Relaxed point defects in Ti6N (P-31m)

Each is one defect in a periodic cell, named by the atoms that it adds and removes. Nearby atoms may have rearranged, and its site needn't be the most stable one. Unless it was free, the lattice is the bulk crystal's, which may come from another functional.

One interstitial Cl atom (ClN12Ti72), relaxed in r2SCAN with the lattice free:
85
Lattice="5.1336 -8.8916 -4.7755 -10.2671 0 -4.7755 5.1335 8.8916 -4.7755" pbc="T T T"
Ti 1.675 -0.023 -13.051
Ti -0.84 1.428 -13.08
Ti -0.825 -1.502 -13.047
Ti -1.755 -3.013 -10.763
Ti 0.825 -1.457 -10.769
Ti -1.696 -0.015 -10.753
Ti 3.41 -0.023 -10.757
Ti 0.815 1.435 -10.762
Ti -1.749 2.968 -10.753
N 2.553 -4.4 -9.572
N -2.583 -4.47 -9.533
N 5.061 -0.057 -9.493
N -5.147 -0.019 -9.533
N -0.02 -0.019 -9.533
N -2.583 4.421 -9.533
N 2.553 4.427 -9.533
N -5.091 8.84 -9.493
Ti 1.632 -5.824 -8.47
Ti -0.89 -7.495 -8.323
Ti -3.43 -5.914 -8.306
Ti -6.03 -4.427 -8.271
Ti -0.909 -4.449 -8.298
Ti 4.215 -4.419 -8.323
Ti -3.412 -3.013 -8.303
Ti 1.699 -2.987 -8.308
Ti 6.853 -3.009 -8.306
Ti -5.991 -1.457 -8.296
Ti -0.862 -1.469 -8.303
Ti 4.269 -1.485 -8.275
Ti -3.471 -0.015 -8.312
Ti 1.647 -0.031 -8.296
Ti 6.783 -0.032 -8.304
Ti -5.982 1.435 -8.303
Ti -0.861 1.43 -8.312
Ti 4.239 1.42 -8.271
Ti -3.418 2.968 -8.312
Ti 1.705 2.981 -8.303
Ti 6.84 2.988 -8.304
Ti -6.044 4.415 -8.303
Ti -0.907 4.417 -8.303
Ti 4.227 4.415 -8.306
Ti -3.406 5.871 -8.296
Ti 1.697 5.866 -8.298
Ti -0.872 7.394 -8.308
Cl 2.55 -7.431 -7.145
Ti -1.762 -5.926 -5.992
Ti -4.256 -4.476 -5.987
Ti 0.886 -4.419 -5.966
Ti 6.009 -4.449 -5.992
Ti -6.894 -3.02 -5.994
Ti -1.753 -3.009 -5.984
Ti 3.401 -2.987 -5.982
Ti -4.341 -1.502 -6.018
Ti 0.831 -1.485 -6.015
Ti 5.962 -1.469 -5.987
Ti -6.842 -0.023 -6.015
Ti -1.683 -0.032 -5.986
Ti 3.453 -0.031 -5.994
Ti -4.327 1.428 -5.986
Ti 0.862 1.42 -6.018
Ti 5.962 1.43 -5.977
Ti -6.87 2.977 -5.984
Ti -1.74 2.988 -5.986
Ti 3.395 2.981 -5.987
Ti 0.873 4.415 -5.984
Ti 6.007 4.417 -5.987
Ti -4.27 4.465 -6.018
Ti -1.74 5.891 -6.015
Ti 3.403 5.866 -5.992
Ti 0.774 7.405 -5.966
Ti 0.7 -7.439 -5.819
Ti 3.468 -5.824 -5.819
N -5.209 -0.051 -4.796
N 0.039 -0.057 -4.796
N 2.547 4.427 -4.757
N 2.547 -4.4 -4.718
Ti -3.516 -0.137 -3.695
Ti -0.733 1.453 -3.695
Ti 1.707 -3 -3.5
Ti -0.807 -1.486 -3.548
Ti 1.69 -0.023 -3.532
Ti 1.728 2.966 -3.523
Ti 0.839 -1.498 -1.206
Ti 0.857 1.397 -1.191
Ti -1.651 -0.137 -1.044
